Relaxed surfaces of Ta3Ru2Fe2 (I4/mmm)

Miller indices refer to the conventional cell with roughly a = 3.0 Å, c = 22.2 Å. A slab's termination, or an adsorbate's site, needn't be the most stable one. Unless it was free, the lattice is the bulk crystal's, which may come from another functional.

A (001) slab (2 Fe, 2 Ru and 3 Ta atoms, net moment 3.7 μB), relaxed in r2SCAN:
7
Lattice="3.1211 0 0 0 3.1211 0 0 0 24.24" pbc="T T F"
Fe 0 0 7.515
Ta 1.561 1.561 8.811
Ru 0 0 10.567
Ta 1.561 1.561 12.12
Ru 0 0 13.673
Ta 1.561 1.561 15.429
Fe 0 0 16.725

A (001) slab with H added as an adsorbate (8 Fe, 1 H, 8 Ru and 12 Ta atoms, net moment 13.8 μB), relaxed in r2SCAN with the first 16 atoms held:
29
Lattice="6.2422 0 0 0 6.2422 0 0 0 24.24" pbc="T T F"
Fe 0 0 6.265
Fe 3.121 0 6.265
Fe 0 3.121 6.265
Fe 3.121 3.121 6.265
Ta 1.561 1.561 7.561
Ta 4.682 1.561 7.561
Ta 1.561 4.682 7.561
Ta 4.682 4.682 7.561
Ru 0 0 9.317
Ru 3.121 0 9.317
Ru 0 3.121 9.317
Ru 3.121 3.121 9.317
Ta 1.561 1.561 10.87
Ta 4.682 1.561 10.87
Ta 1.561 4.682 10.87
Ta 4.682 4.682 10.87
Ru 0.01 0.003 12.432
Ru 0.01 3.118 12.432
Ru 3.115 3.123 12.415
Ru 3.115 6.24 12.415
Ta 1.575 1.561 14.215
Ta 4.659 1.561 14.153
Ta 1.557 4.682 14.185
Ta 4.674 4.682 14.153
Fe 3.168 3.16 15.43
Fe 3.168 6.203 15.43
Fe 6.239 0.02 15.452
Fe 6.239 3.101 15.452
H 0.709 1.561 16.042
